Relaxed structures from a DFT study of the etch step (*O)SiF3 + HF(g) + H2O(g) → *OH + H2O(g) + SiF4(g) (HF breaking the last Si-O back bond, with H2O as the proton's relay; once the site has reacted with 2 HF) on amorphous SiO2 with 4.1 OH per nm²

They can include metastable forms and reference structures, such as a clean host or a free molecule. Learned potentials proposed many of the starting structures, and made any amorphous part.

A slab (F4H16O60Si29), relaxed in r2SCAN+rVV10 with the first 34 atoms held:
109
Lattice="12.0481 0 0 -0.1842 12.0409 0 0 0 27.5" pbc="T T F"
H 6.495 8.504 6
H 1.397 2.37 6.221
H 5.891 4.253 6.189
H 11.44 11.547 6.235
O 0.269 11.591 6.618
O 0.771 2.226 6.933
O 8.161 3.645 7.092
H 10.633 4.226 7.212
Si 6.606 3.958 7.436
Si 6.571 8.685 7.449
Si 0.771 0.764 7.654
O 7.192 10.182 7.743
H 2.94 4.14 7.884
Si 9.444 3.98 8.027
O 5.941 2.668 8.148
O 7.549 7.546 8.092
O 5.076 8.57 8.086
O 2.237 0.405 8.21
O 6.488 5.182 8.481
O 9.145 0.083 8.704
O 11.695 0.874 8.784
O 9.067 5.368 8.81
O 3.884 10.753 8.875
O 9.703 2.679 8.951
Si 7.654 6.183 8.968
Si 7.948 10.878 9
Si 3.326 0.06 9.347
Si 10.2 1.178 9.301
Si 4.285 9.267 9.312
O 8.806 9.659 9.647
O 2.968 8.441 9.835
O 6.863 11.426 10.101
O 5.329 9.28 10.562
O 2.308 11.819 10.685
Si 2.974 4.282 9.343
O 2.867 5.869 9.535
O 4.455 1.177 9.654
Si 5.344 2.527 9.658
O 4.373 3.772 9.969
O 1.804 3.525 10.172
O 7.319 6.449 10.521
Si 2.898 7.038 10.616
O 6.497 2.621 10.8
O 10.297 1.052 10.905
Si 9.191 9.471 11.213
O 11.671 3.2 11.467
O 1.545 6.99 11.483
O 4.256 6.983 11.509
O 10.667 10.01 11.51
Si 1.223 3.272 11.667
O 9.065 7.929 11.689
Si 7.081 11.466 11.717
O 8.992 3.16 11.758
Si 10.393 2.332 11.906
Si 5.031 8.369 11.896
Si 7.559 2.427 12.004
Si 7.701 7.059 11.959
O 7.904 0.851 12.072
O 8.148 10.325 12.093
Si 1.997 0.246 12.152
O 1.874 1.882 12.247
H 10.828 6.757 12.165
O 0.359 11.673 12.443
O 11.331 5.994 12.485
O 6.471 7.982 12.51
O 1.49 4.584 12.629
Si 0.9 6.112 12.676
O 5.841 11.28 12.742
O 3.991 9.165 12.826
Si 11.327 10.573 12.876
O 8.008 5.938 13.059
O 2.798 11.576 13.228
O 10.664 1.863 13.416
O 7.056 2.789 13.501
O -0.109 9.246 13.572
Si 3.351 10.197 13.894
O 10.27 11.304 13.863
H 10.464 5.496 13.978
O 1.204 6.953 14.039
Si 5.897 11.283 14.401
Si 10.244 0.747 14.512
Si 8.451 6.181 14.627
Si 0.895 8.464 14.564
O 2.218 9.374 14.698
O 8.674 0.984 14.829
Si 7.313 1.876 14.839
O 9.905 5.434 14.778
O 6.135 0.77 14.921
O 8.687 7.77 14.858
O 4.524 10.617 14.914
H 8.002 10.709 14.895
H 7.95 8.383 14.979
O 7.109 10.352 14.951
O 7.41 5.608 15.696
O 11.13 0.846 15.843
H 7.27 4.647 15.796
O 0.201 8.325 16.016
O 7.329 2.893 16.094
H 10.527 4.984 16.236
H 10.766 1.406 16.548
F 10.115 9.786 16.496
H 8.073 2.759 16.718
O 10.781 4.647 17.134
Si 11.137 8.749 17.07
H 10.133 3.504 17.335
F 9.644 2.586 17.398
F 10.349 7.473 17.551
H 10.552 5.354 17.747
F 11.803 9.374 18.338

A slab (F4H16O60Si29), relaxed in r2SCAN+rVV10 with the first 34 atoms held:
109
Lattice="12.0481 0 0 -0.1842 12.0409 0 0 0 27.5" pbc="T T F"
H 6.495 8.504 6
H 1.397 2.37 6.221
H 5.891 4.253 6.189
H 11.44 11.547 6.235
O 0.269 11.591 6.618
O 0.771 2.226 6.933
O 8.161 3.645 7.092
H 10.633 4.226 7.212
Si 6.606 3.958 7.436
Si 6.571 8.685 7.449
Si 0.771 0.764 7.654
O 7.192 10.182 7.743
H 2.94 4.14 7.884
Si 9.444 3.98 8.027
O 5.941 2.668 8.148
O 7.549 7.546 8.092
O 5.076 8.57 8.086
O 2.237 0.405 8.21
O 6.488 5.182 8.481
O 9.145 0.083 8.704
O 11.695 0.874 8.784
O 9.067 5.368 8.81
O 3.884 10.753 8.875
O 9.703 2.679 8.951
Si 7.654 6.183 8.968
Si 7.948 10.878 9
Si 3.326 0.06 9.347
Si 10.2 1.178 9.301
Si 4.285 9.267 9.312
O 8.806 9.659 9.647
O 2.968 8.441 9.835
O 6.863 11.426 10.101
O 5.329 9.28 10.562
O 2.308 11.819 10.685
Si 2.981 4.285 9.342
O 2.877 5.871 9.53
O 4.453 1.177 9.651
Si 5.343 2.525 9.657
O 4.378 3.774 9.97
O 1.811 3.528 10.17
O 7.32 6.447 10.521
Si 2.894 7.038 10.614
O 6.495 2.605 10.797
O 10.294 1.053 10.905
Si 9.19 9.471 11.218
O 11.663 3.215 11.431
O 1.529 6.98 11.464
O 4.245 6.985 11.516
O 10.659 10.009 11.556
O 8.982 3.169 11.736
Si 1.213 3.274 11.657
O 9.064 7.929 11.686
Si 7.08 11.474 11.711
Si 10.387 2.351 11.882
Si 5.033 8.367 11.896
Si 7.557 2.429 12.003
Si 7.705 7.051 11.962
O 7.91 0.853 12.091
O 8.141 10.327 12.095
Si 1.989 0.241 12.155
O 1.848 1.878 12.241
H 10.801 6.75 12.189
O 11.316 5.989 12.495
O 6.471 7.97 12.508
O 0.359 11.657 12.479
O 1.473 4.583 12.628
Si 0.886 6.113 12.667
O 5.831 11.287 12.72
O 4.002 9.173 12.826
Si 11.305 10.582 12.927
O 8.032 5.924 13.049
O 2.812 11.591 13.223
O 10.666 1.899 13.394
O 7.05 2.81 13.491
O 11.895 9.267 13.665
Si 3.366 10.211 13.889
O 10.223 11.337 13.885
H 10.428 5.414 13.997
O 1.201 6.967 14.018
Si 5.915 11.279 14.377
Si 10.249 0.801 14.51
H 8.018 10.522 14.523
Si 8.445 6.155 14.63
Si 0.908 8.471 14.583
O 2.226 9.39 14.68
Si 7.293 1.917 14.846
O 9.875 5.356 14.801
O 8.697 7.748 14.833
O 6.165 0.761 14.899
O 8.711 1.122 14.894
O 7.143 10.351 14.891
O 4.541 10.627 14.911
H 7.973 8.308 15.136
O 7.355 5.63 15.67
O 11.229 0.892 15.779
H 7.181 4.675 15.782
H 10.407 4.225 15.949
O 7.158 2.961 16.064
O 0.306 8.301 16.07
H 11.255 1.76 16.208
O 10.75 3.612 16.649
H 7.681 2.808 16.883
H 11.406 4.138 17.123
F 0.267 5.951 17.194
Si 11.89 7.467 17.335
H 9.629 3.126 17.529
F 10.341 7.495 17.521
F 8.865 2.756 18.013
F 0.513 8.018 18.631

A slab (F4H16O60Si29), relaxed in r2SCAN+rVV10 with the first 34 atoms held:
109
Lattice="12.0481 0 0 -0.1842 12.0409 0 0 0 27.5" pbc="T T F"
H 6.495 8.504 6
H 1.397 2.37 6.221
H 5.891 4.253 6.189
H 11.44 11.547 6.235
O 0.269 11.591 6.618
O 0.771 2.226 6.933
O 8.161 3.645 7.092
H 10.633 4.226 7.212
Si 6.606 3.958 7.436
Si 6.571 8.685 7.449
Si 0.771 0.764 7.654
O 7.192 10.182 7.743
H 2.94 4.14 7.884
Si 9.444 3.98 8.027
O 5.941 2.668 8.148
O 7.549 7.546 8.092
O 5.076 8.57 8.086
O 2.237 0.405 8.21
O 6.488 5.182 8.481
O 9.145 0.083 8.704
O 11.695 0.874 8.784
O 9.067 5.368 8.81
O 3.884 10.753 8.875
O 9.703 2.679 8.951
Si 7.654 6.183 8.968
Si 7.948 10.878 9
Si 3.326 0.06 9.347
Si 10.2 1.178 9.301
Si 4.285 9.267 9.312
O 8.806 9.659 9.647
O 2.968 8.441 9.835
O 6.863 11.426 10.101
O 5.329 9.28 10.562
O 2.308 11.819 10.685
Si 2.975 4.283 9.341
O 2.869 5.87 9.529
O 4.452 1.177 9.651
Si 5.34 2.526 9.655
O 4.372 3.772 9.968
O 1.802 3.531 10.17
O 7.324 6.438 10.528
Si 2.905 7.037 10.612
O 6.493 2.612 10.789
O 10.298 1.056 10.905
Si 9.186 9.474 11.218
O 11.665 3.211 11.453
O 1.553 6.993 11.479
O 4.264 6.979 11.502
O 10.651 10.025 11.547
O 8.979 3.172 11.726
Si 1.216 3.275 11.662
O 9.061 7.927 11.689
Si 7.078 11.466 11.717
Si 10.38 2.351 11.888
Si 5.029 8.37 11.893
Si 7.555 2.425 11.992
Si 7.696 7.061 11.963
O 7.907 0.85 12.07
O 8.137 10.32 12.095
Si 1.99 0.245 12.152
O 1.864 1.884 12.243
H 10.827 6.777 12.153
O 11.329 6 12.44
O 6.468 7.985 12.511
O 0.352 11.679 12.456
O 1.476 4.587 12.63
Si 0.895 6.119 12.664
O 5.835 11.273 12.735
O 3.979 9.161 12.814
Si 11.309 10.598 12.914
O 7.99 5.957 13.094
O 2.796 11.578 13.227
O 10.631 1.909 13.408
O 7.045 2.8 13.477
O -0.138 9.272 13.619
H 10.523 5.426 13.907
Si 3.349 10.195 13.886
O 10.267 11.35 13.908
O 1.174 6.961 14.029
Si 5.898 11.281 14.396
Si 10.214 0.807 14.519
Si 8.576 6.183 14.605
Si 0.885 8.472 14.577
O 9.972 5.336 14.711
O 2.217 9.371 14.687
O 8.647 1.037 14.847
Si 7.264 1.912 14.845
O 8.922 7.758 14.808
O 6.121 0.765 14.907
H 8.216 8.411 14.919
O 7.131 10.372 14.943
O 4.53 10.598 14.903
H 7.981 10.82 15.022
O 7.527 5.599 15.692
O 11.124 0.964 15.835
H 7.149 3.842 15.923
H 10.439 4.258 15.973
O 0.241 8.315 16.046
O 7.189 2.887 16.106
H 10.986 1.789 16.325
H 7.845 5.574 16.619
F 10.118 9.677 16.611
O 10.557 3.718 16.792
Si 11.122 8.576 17.096
H 11.349 4.074 17.211
F 10.349 7.242 17.382
H 9.333 4.343 17.62
F 8.628 4.879 18
F 11.739 9.058 18.45

A slab (F4H16O60Si29), relaxed in r2SCAN+rVV10 with the first 34 atoms held:
109
Lattice="12.0481 0 0 -0.1842 12.0409 0 0 0 27.5" pbc="T T F"
H 6.495 8.504 6
H 1.397 2.37 6.221
H 5.891 4.253 6.189
H 11.44 11.547 6.235
O 0.269 11.591 6.618
O 0.771 2.226 6.933
O 8.161 3.645 7.092
H 10.633 4.226 7.212
Si 6.606 3.958 7.436
Si 6.571 8.685 7.449
Si 0.771 0.764 7.654
O 7.192 10.182 7.743
H 2.94 4.14 7.884
Si 9.444 3.98 8.027
O 5.941 2.668 8.148
O 7.549 7.546 8.092
O 5.076 8.57 8.086
O 2.237 0.405 8.21
O 6.488 5.182 8.481
O 9.145 0.083 8.704
O 11.695 0.874 8.784
O 9.067 5.368 8.81
O 3.884 10.753 8.875
O 9.703 2.679 8.951
Si 7.654 6.183 8.968
Si 7.948 10.878 9
Si 3.326 0.06 9.347
Si 10.2 1.178 9.301
Si 4.285 9.267 9.312
O 8.806 9.659 9.647
O 2.968 8.441 9.835
O 6.863 11.426 10.101
O 5.329 9.28 10.562
O 2.308 11.819 10.685
Si 2.975 4.283 9.341
O 2.87 5.87 9.529
O 4.452 1.177 9.651
Si 5.34 2.526 9.655
O 4.372 3.772 9.969
O 1.803 3.53 10.17
O 7.323 6.439 10.527
Si 2.905 7.037 10.612
O 6.495 2.611 10.788
O 10.298 1.056 10.905
Si 9.186 9.475 11.218
O 11.665 3.211 11.452
O 1.552 6.992 11.478
O 4.264 6.979 11.501
O 10.65 10.026 11.551
O 8.979 3.172 11.728
Si 1.216 3.274 11.661
O 9.061 7.928 11.688
Si 7.077 11.467 11.717
Si 10.381 2.351 11.888
Si 5.029 8.37 11.893
Si 7.555 2.425 11.992
Si 7.696 7.061 11.963
O 7.907 0.85 12.07
O 8.136 10.32 12.095
Si 1.991 0.245 12.153
O 1.863 1.883 12.243
H 10.826 6.774 12.153
O 11.329 5.998 12.442
O 6.468 7.985 12.511
O 0.353 11.676 12.46
O 1.477 4.587 12.629
Si 0.895 6.118 12.664
O 5.834 11.275 12.735
O 3.979 9.161 12.813
Si 11.308 10.597 12.918
O 7.989 5.956 13.091
O 2.798 11.58 13.227
O 10.634 1.907 13.407
O 7.042 2.801 13.476
O -0.141 9.27 13.623
H 10.519 5.418 13.912
Si 3.35 10.195 13.886
O 10.268 11.351 13.914
O 1.176 6.96 14.028
Si 5.898 11.281 14.395
Si 10.213 0.81 14.521
Si 8.57 6.182 14.604
Si 0.885 8.47 14.578
O 9.965 5.333 14.714
O 2.216 9.372 14.685
O 8.646 1.041 14.844
Si 7.261 1.913 14.845
O 8.917 7.758 14.807
O 6.121 0.765 14.907
H 8.21 8.408 14.923
O 7.131 10.371 14.941
O 4.531 10.597 14.903
H 7.986 10.812 15
O 7.519 5.6 15.689
O 11.119 0.969 15.839
H 7.145 3.844 15.918
H 10.425 4.284 15.994
O 0.249 8.31 16.049
O 7.184 2.89 16.104
H 10.978 1.789 16.337
H 7.833 5.575 16.618
F 10.116 9.622 16.681
O 10.532 3.745 16.815
Si 11.133 8.511 17.115
H 11.316 4.105 17.246
F 10.374 7.158 17.346
H 9.304 4.368 17.628
F 8.591 4.899 18.003
F 11.753 8.935 18.486

A slab (H14O59Si28), relaxed in r2SCAN+rVV10 with the first 34 atoms held:
101
Lattice="12.0481 0 0 -0.1842 12.0409 0 0 0 27.5" pbc="T T F"
H 6.495 8.504 6
H 1.397 2.37 6.221
H 5.891 4.253 6.189
H 11.44 11.547 6.235
O 0.269 11.591 6.618
O 0.771 2.226 6.933
O 8.161 3.645 7.092
H 10.633 4.226 7.212
Si 6.606 3.958 7.436
Si 6.571 8.685 7.449
Si 0.771 0.764 7.654
O 7.192 10.182 7.743
H 2.94 4.14 7.884
Si 9.444 3.98 8.027
O 5.941 2.668 8.148
O 7.549 7.546 8.092
O 5.076 8.57 8.086
O 2.237 0.405 8.21
O 6.488 5.182 8.481
O 9.145 0.083 8.704
O 11.695 0.874 8.784
O 9.067 5.368 8.81
O 3.884 10.753 8.875
O 9.703 2.679 8.951
Si 7.654 6.183 8.968
Si 7.948 10.878 9
Si 3.326 0.06 9.347
Si 10.2 1.178 9.301
Si 4.285 9.267 9.312
O 8.806 9.659 9.647
O 2.968 8.441 9.835
O 6.863 11.426 10.101
O 5.329 9.28 10.562
O 2.308 11.819 10.685
Si 2.984 4.284 9.341
O 2.895 5.873 9.52
O 4.457 1.175 9.653
Si 5.347 2.524 9.66
O 4.379 3.769 9.972
O 1.81 3.534 10.169
O 7.324 6.442 10.527
Si 2.892 7.035 10.609
O 6.499 2.611 10.801
O 10.299 1.054 10.904
Si 9.192 9.481 11.215
O 11.673 3.207 11.448
O 1.523 6.965 11.445
O 4.242 6.987 11.518
O 10.663 10.018 11.531
O 8.992 3.168 11.739
Si 1.224 3.275 11.661
O 9.06 7.939 11.694
Si 7.08 11.474 11.714
Si 10.393 2.345 11.89
Si 5.019 8.374 11.896
Si 7.566 2.426 12.004
Si 7.699 7.07 11.959
O 7.917 0.851 12.076
O 8.139 10.325 12.094
Si 1.993 0.244 12.154
O 1.866 1.881 12.24
H 10.822 6.744 12.184
O 11.326 5.982 12.504
O 6.46 7.982 12.512
O 0.359 11.668 12.465
O 1.491 4.581 12.628
Si 0.896 6.111 12.668
O 5.831 11.297 12.727
O 3.99 9.175 12.829
Si 11.329 10.565 12.905
O 8.018 5.983 13.094
O 2.806 11.588 13.229
O 10.661 1.88 13.403
O 7.075 2.799 13.499
O -0.112 9.239 13.596
Si 3.346 10.205 13.9
O 10.254 11.308 13.88
O 1.23 6.964 14.008
H 10.452 5.526 14.108
Si 5.897 11.294 14.385
Si 10.237 0.767 14.495
Si 8.466 6.263 14.649
Si 0.902 8.458 14.6
O 2.221 9.387 14.705
H 7.862 8.496 14.848
H 8.008 10.721 14.815
O 6.157 0.766 14.922
O 8.686 1.031 14.858
Si 7.304 1.91 14.866
O 9.892 5.553 14.903
O 8.582 7.853 14.932
O 7.122 10.352 14.906
O 4.534 10.619 14.91
O 7.403 5.543 15.666
O 11.19 0.834 15.794
H 7.286 3.825 16.013
O 7.24 2.861 16.146
H 6.744 6.095 16.09
O 0.3 8.324 16.086
H 11.577 7.766 16.209
H 11.115 1.583 16.388

A slab (H14O59Si28), relaxed in r2SCAN+rVV10 with the first 34 atoms held:
101
Lattice="12.0481 0 0 -0.1842 12.0409 0 0 0 27.5" pbc="T T F"
H 6.495 8.504 6
H 1.397 2.37 6.221
H 5.891 4.253 6.189
H 11.44 11.547 6.235
O 0.269 11.591 6.618
O 0.771 2.226 6.933
O 8.161 3.645 7.092
H 10.633 4.226 7.212
Si 6.606 3.958 7.436
Si 6.571 8.685 7.449
Si 0.771 0.764 7.654
O 7.192 10.182 7.743
H 2.94 4.14 7.884
Si 9.444 3.98 8.027
O 5.941 2.668 8.148
O 7.549 7.546 8.092
O 5.076 8.57 8.086
O 2.237 0.405 8.21
O 6.488 5.182 8.481
O 9.145 0.083 8.704
O 11.695 0.874 8.784
O 9.067 5.368 8.81
O 3.884 10.753 8.875
O 9.703 2.679 8.951
Si 7.654 6.183 8.968
Si 7.948 10.878 9
Si 3.326 0.06 9.347
Si 10.2 1.178 9.301
Si 4.285 9.267 9.312
O 8.806 9.659 9.647
O 2.968 8.441 9.835
O 6.863 11.426 10.101
O 5.329 9.28 10.562
O 2.308 11.819 10.685
Si 2.986 4.284 9.34
O 2.898 5.872 9.523
O 4.457 1.174 9.653
Si 5.348 2.522 9.658
O 4.379 3.767 9.974
O 1.808 3.534 10.165
O 7.331 6.443 10.528
Si 2.897 7.036 10.611
O 6.509 2.609 10.789
O 10.295 1.044 10.903
Si 9.184 9.485 11.217
O 1.53 6.969 11.448
O 11.675 3.198 11.452
O 4.244 6.99 11.521
O 10.648 10.04 11.529
O 9 3.162 11.745
Si 1.227 3.273 11.657
O 9.063 7.947 11.696
Si 7.07 11.483 11.714
Si 10.397 2.33 11.891
Si 5.033 8.37 11.901
Si 7.565 2.433 12.003
Si 7.717 7.062 11.962
Si 1.984 0.248 12.148
O 7.913 0.856 12.085
O 8.124 10.325 12.102
O 1.88 1.885 12.239
H 10.792 6.75 12.346
O 0.334 11.705 12.449
O 11.327 5.955 12.478
O 6.47 7.956 12.515
O 1.489 4.581 12.626
Si 0.887 6.108 12.657
O 5.818 11.309 12.72
O 4.015 9.171 12.85
Si 11.304 10.608 12.896
O 8.072 5.955 13.064
O 2.771 11.564 13.225
O 10.682 1.866 13.399
O 7.045 2.83 13.479
O -0.114 9.29 13.591
Si 3.353 10.206 13.906
O 10.221 11.327 13.875
H 10.468 4.659 13.951
O 1.22 6.977 13.995
H 7.909 10.306 14.403
Si 5.893 11.315 14.383
Si 10.2 0.784 14.504
Si 8.789 5.91 14.527
Si 0.889 8.477 14.555
O 9.803 4.654 14.651
O 9.471 7.377 14.687
O 2.231 9.365 14.716
O 6.136 0.796 14.904
O 8.675 1.135 14.866
Si 7.265 1.956 14.859
O 7.098 10.383 14.915
O 4.51 10.672 14.921
H 10.136 7.555 15.363
O 7.692 5.589 15.698
O 11.153 0.832 15.808
H 7.044 6.269 15.893
H 7.298 3.856 16.036
O 0.094 8.315 15.967
O 7.114 2.907 16.135
H 11.033 1.562 16.418
H 0.561 7.954 16.721

A slab (H14O59Si28), relaxed in r2SCAN+rVV10 with the first 34 atoms held:
101
Lattice="12.0481 0 0 -0.1842 12.0409 0 0 0 27.5" pbc="T T F"
H 6.495 8.504 6
H 1.397 2.37 6.221
H 5.891 4.253 6.189
H 11.44 11.547 6.235
O 0.269 11.591 6.618
O 0.771 2.226 6.933
O 8.161 3.645 7.092
H 10.633 4.226 7.212
Si 6.606 3.958 7.436
Si 6.571 8.685 7.449
Si 0.771 0.764 7.654
O 7.192 10.182 7.743
H 2.94 4.14 7.884
Si 9.444 3.98 8.027
O 5.941 2.668 8.148
O 7.549 7.546 8.092
O 5.076 8.57 8.086
O 2.237 0.405 8.21
O 6.488 5.182 8.481
O 9.145 0.083 8.704
O 11.695 0.874 8.784
O 9.067 5.368 8.81
O 3.884 10.753 8.875
O 9.703 2.679 8.951
Si 7.654 6.183 8.968
Si 7.948 10.878 9
Si 3.326 0.06 9.347
Si 10.2 1.178 9.301
Si 4.285 9.267 9.312
O 8.806 9.659 9.647
O 2.968 8.441 9.835
O 6.863 11.426 10.101
O 5.329 9.28 10.562
O 2.308 11.819 10.685
Si 2.985 4.285 9.341
O 2.896 5.873 9.528
O 4.458 1.173 9.653
Si 5.348 2.523 9.658
O 4.378 3.766 9.974
O 1.805 3.537 10.163
O 7.333 6.446 10.528
Si 2.896 7.037 10.615
O 6.51 2.609 10.788
O 10.29 1.04 10.902
Si 9.183 9.485 11.216
O 11.677 3.186 11.451
O 1.534 6.974 11.46
O 4.246 6.991 11.522
O 10.647 10.044 11.521
O 9.001 3.158 11.747
Si 1.229 3.275 11.657
O 9.063 7.95 11.701
Si 7.068 11.484 11.713
Si 10.397 2.323 11.893
Si 5.033 8.372 11.902
Si 7.564 2.433 12.004
Si 7.716 7.062 11.964
Si 1.981 0.255 12.144
O 7.911 0.855 12.087
O 8.122 10.325 12.103
O 1.895 1.894 12.239
H 10.774 6.738 12.329
O 11.313 5.944 12.443
O 0.318 11.739 12.424
O 6.47 7.959 12.517
O 1.48 4.584 12.624
Si 0.867 6.106 12.652
O 5.812 11.308 12.716
O 4.012 9.173 12.851
Si 11.313 10.621 12.878
O 8.072 5.955 13.065
O 2.75 11.558 13.228
O 10.682 1.861 13.402
O 7.042 2.83 13.479
O -0.07 9.321 13.564
H 10.444 4.565 13.948
Si 3.346 10.204 13.908
O 10.228 11.322 13.871
O 1.165 6.97 14.002
H 7.858 10.237 14.323
Si 5.889 11.316 14.378
Si 10.196 0.776 14.503
Si 8.799 5.874 14.521
O 9.767 4.582 14.635
Si 0.89 8.474 14.555
O 9.537 7.313 14.694
O 2.234 9.36 14.727
O 6.135 0.794 14.904
O 8.674 1.134 14.867
Si 7.263 1.955 14.86
O 7.104 10.391 14.9
O 4.504 10.68 14.918
H 10.23 7.438 15.354
O 7.697 5.581 15.694
O 11.145 0.81 15.813
H 7.067 6.275 15.899
H 7.294 3.852 16.044
O 0.14 8.237 15.98
O 7.109 2.902 16.137
H 11.028 1.542 16.421
H 0.048 8.996 16.56

A slab (H14O59Si28), relaxed in r2SCAN+rVV10 with the first 34 atoms held:
101
Lattice="12.0481 0 0 -0.1842 12.0409 0 0 0 27.5" pbc="T T F"
H 6.495 8.504 6
H 1.397 2.37 6.221
H 5.891 4.253 6.189
H 11.44 11.547 6.235
O 0.269 11.591 6.618
O 0.771 2.226 6.933
O 8.161 3.645 7.092
H 10.633 4.226 7.212
Si 6.606 3.958 7.436
Si 6.571 8.685 7.449
Si 0.771 0.764 7.654
O 7.192 10.182 7.743
H 2.94 4.14 7.884
Si 9.444 3.98 8.027
O 5.941 2.668 8.148
O 7.549 7.546 8.092
O 5.076 8.57 8.086
O 2.237 0.405 8.21
O 6.488 5.182 8.481
O 9.145 0.083 8.704
O 11.695 0.874 8.784
O 9.067 5.368 8.81
O 3.884 10.753 8.875
O 9.703 2.679 8.951
Si 7.654 6.183 8.968
Si 7.948 10.878 9
Si 3.326 0.06 9.347
Si 10.2 1.178 9.301
Si 4.285 9.267 9.312
O 8.806 9.659 9.647
O 2.968 8.441 9.835
O 6.863 11.426 10.101
O 5.329 9.28 10.562
O 2.308 11.819 10.685
Si 2.989 4.286 9.339
O 2.912 5.875 9.517
O 4.458 1.172 9.653
Si 5.349 2.521 9.658
O 4.379 3.764 9.975
O 1.808 3.544 10.165
O 7.33 6.442 10.528
Si 2.897 7.035 10.608
O 6.511 2.608 10.787
O 10.296 1.045 10.903
Si 9.183 9.484 11.217
O 11.675 3.201 11.449
O 1.524 6.958 11.434
O 4.239 6.993 11.527
O 10.648 10.038 11.533
O 9 3.164 11.743
Si 1.227 3.276 11.656
O 9.061 7.946 11.694
Si 7.071 11.484 11.714
Si 10.397 2.333 11.89
Si 5.032 8.372 11.902
Si 7.566 2.434 12.001
Si 7.714 7.062 11.962
Si 1.983 0.249 12.147
O 7.915 0.857 12.084
O 8.124 10.325 12.101
O 1.88 1.887 12.236
H 10.793 6.751 12.344
O 0.332 11.707 12.447
O 11.328 5.957 12.488
O 6.468 7.956 12.515
O 1.489 4.58 12.629
Si 0.888 6.107 12.654
O 5.819 11.313 12.722
O 4.015 9.177 12.85
Si 11.303 10.611 12.898
O 8.069 5.955 13.065
O 2.77 11.569 13.226
O 10.682 1.872 13.399
O 7.044 2.833 13.476
O -0.115 9.297 13.601
Si 3.353 10.21 13.907
O 10.22 11.333 13.876
H 10.465 4.662 13.953
O 1.233 6.982 13.985
H 7.917 10.324 14.421
Si 5.893 11.319 14.384
Si 10.199 0.791 14.504
Si 8.788 5.916 14.527
Si 0.892 8.477 14.554
O 9.802 4.66 14.654
O 9.467 7.384 14.683
O 2.231 9.37 14.716
O 6.135 0.8 14.904
O 8.673 1.14 14.865
Si 7.263 1.961 14.858
O 7.096 10.385 14.918
O 4.51 10.676 14.922
H 10.14 7.566 15.35
O 7.692 5.597 15.7
O 11.15 0.839 15.81
H 7.044 6.278 15.896
H 7.298 3.862 16.034
O 0.098 8.299 15.964
O 7.111 2.913 16.132
H 11.028 1.568 16.42
H 0.535 7.828 16.676

A slab (H14O59Si28), relaxed in r2SCAN+rVV10 with the first 34 atoms held:
101
Lattice="12.0481 0 0 -0.1842 12.0409 0 0 0 27.5" pbc="T T F"
H 6.495 8.504 6
H 1.397 2.37 6.221
H 5.891 4.253 6.189
H 11.44 11.547 6.236
O 0.269 11.59 6.618
O 0.771 2.226 6.933
O 8.161 3.645 7.092
H 10.634 4.226 7.212
Si 6.606 3.958 7.436
Si 6.571 8.685 7.449
Si 0.771 0.764 7.654
O 7.192 10.182 7.744
H 2.94 4.14 7.884
Si 9.444 3.98 8.027
O 5.941 2.668 8.148
O 7.549 7.546 8.092
O 5.076 8.57 8.086
O 2.237 0.405 8.21
O 6.488 5.182 8.481
O 9.145 0.083 8.704
O 11.695 0.874 8.784
O 9.067 5.368 8.81
O 3.884 10.753 8.875
O 9.703 2.679 8.951
Si 7.654 6.183 8.968
Si 7.948 10.878 9
Si 3.326 0.06 9.346
Si 10.2 1.178 9.301
Si 4.285 9.267 9.312
O 8.806 9.659 9.647
O 2.968 8.441 9.835
O 6.863 11.426 10.101
O 5.329 9.28 10.562
O 2.308 11.819 10.685
Si 2.983 4.284 9.341
O 2.89 5.872 9.522
O 4.456 1.175 9.653
Si 5.346 2.524 9.66
O 4.379 3.77 9.971
O 1.81 3.531 10.168
O 7.326 6.441 10.527
Si 2.892 7.035 10.611
O 6.499 2.61 10.802
O 10.3 1.054 10.904
Si 9.191 9.481 11.215
O 11.673 3.208 11.449
O 1.525 6.969 11.449
O 4.243 6.987 11.517
O 10.663 10.017 11.531
O 8.992 3.169 11.739
Si 1.224 3.275 11.661
O 9.06 7.939 11.696
Si 7.081 11.474 11.714
Si 10.394 2.346 11.89
Si 5.02 8.373 11.896
Si 7.567 2.427 12.003
Si 7.698 7.069 11.959
O 7.918 0.851 12.075
O 8.139 10.325 12.094
Si 1.993 0.244 12.154
O 1.864 1.88 12.242
H 10.824 6.746 12.184
O 11.326 5.984 12.502
O 6.461 7.982 12.512
O 0.36 11.666 12.466
O 1.491 4.582 12.627
Si 0.897 6.112 12.67
O 5.832 11.299 12.728
O 3.991 9.175 12.829
Si 11.329 10.564 12.905
O 8.019 5.983 13.095
O 2.807 11.589 13.228
O 10.661 1.88 13.403
O 7.076 2.799 13.498
O -0.115 9.238 13.598
Si 3.347 10.206 13.899
O 10.252 11.307 13.878
O 1.227 6.963 14.012
H 10.456 5.54 14.107
Si 5.897 11.295 14.385
Si 10.237 0.766 14.494
Si 8.462 6.263 14.649
Si 0.902 8.459 14.601
O 2.22 9.39 14.703
H 8.009 10.714 14.805
O 6.159 0.767 14.923
O 8.688 1.032 14.86
Si 7.306 1.911 14.865
O 9.894 5.56 14.9
H 7.854 8.487 14.862
O 7.121 10.352 14.907
O 4.534 10.621 14.911
O 8.578 7.85 14.954
O 7.367 5.551 15.64
O 11.194 0.83 15.79
H 7.263 3.832 15.993
O 7.246 2.868 16.141
O 0.302 8.327 16.088
H 11.59 7.753 16.213
H 6.944 6.112 16.292
H 11.129 1.583 16.38
